Relaxed point defects in Zr2AlC (P63/mmc)

Each is one defect in a periodic cell, named by the atoms that it adds and removes. Nearby atoms may have rearranged, and its site needn't be the most stable one. Unless it was free, the lattice is the bulk crystal's, which may come from another functional.

P in place of one C atom (Al18C17PZr36), relaxed in r2SCAN:
72
Lattice="-9.9555 0 0 4.9778 -8.6218 0 0 0 14.5832" pbc="T T T"
P -4.972 -8.619 0.002
C -1.644 -8.618 0
C 1.657 -8.618 0.001
C -6.635 -5.737 0.002
C -3.308 -5.737 0
C -8.286 -2.878 0.002
C -4.971 -2.87 0.018
C -1.657 -2.878 0.001
Zr 0.006 -7.655 1.262
Zr -3.193 -7.592 1.345
Zr 3.206 -7.592 1.346
Zr -4.971 -4.774 1.271
Zr -1.649 -4.789 1.262
Zr 1.661 -4.789 1.263
Zr 0.006 -2.049 1.346
Zr -6.62 -1.918 1.271
Zr -3.323 -1.919 1.271
Al -6.645 -3.837 3.646
Al -3.302 -3.839 3.646
Al -4.975 -0.94 3.646
Al -4.973 -6.668 3.658
Al -1.588 -6.665 3.673
Al 1.594 -6.666 3.673
Al 0.002 -3.909 3.673
Al -8.261 -0.972 3.658
Al -1.69 -0.976 3.658
Zr -3.317 -7.663 6.02
Zr 0.001 -7.664 6.037
Zr 3.319 -7.663 6.019
Zr -4.977 -4.79 6.031
Zr -1.659 -4.789 6.037
Zr 1.66 -4.789 6.036
Zr -6.637 -1.915 6.031
Zr -3.317 -1.915 6.031
Zr 0.001 -1.916 6.019
C -6.634 -5.751 7.292
C -3.32 -5.751 7.294
C 0.001 -5.747 7.302
C -8.298 -2.87 7.292
C -4.977 -2.874 7.285
C -1.656 -2.869 7.293
C -9.955 0.001 7.292
C -6.641 0.001 7.294
C -3.313 0 7.293
Zr -6.636 -3.832 8.549
Zr -3.318 -3.831 8.549
Zr -4.977 -0.957 8.549
Zr -4.977 -6.705 8.566
Zr -1.659 -6.706 8.556
Zr 1.661 -6.706 8.555
Zr 0.001 -3.83 8.555
Zr -8.295 -0.958 8.566
Zr -1.658 -0.957 8.566
Al 0.004 -7.68 10.94
Al -3.288 -7.646 10.928
Al 3.291 -7.643 10.927
Al -1.671 -4.778 10.94
Al 1.678 -4.779 10.94
Al -4.976 -4.711 10.913
Al -6.568 -1.954 10.913
Al -3.38 -1.952 10.912
Al 0.004 -1.95 10.927
Zr -4.972 -6.566 13.24
Zr -8.172 -1.023 13.24
Zr -1.771 -1.022 13.24
Zr -1.642 -6.696 13.314
Zr 1.655 -6.696 13.315
Zr -6.627 -3.826 13.324
Zr -3.317 -3.825 13.323
Zr 0.007 -3.841 13.315
Zr -4.971 -0.96 13.323
C 0.006 -5.744 14.567
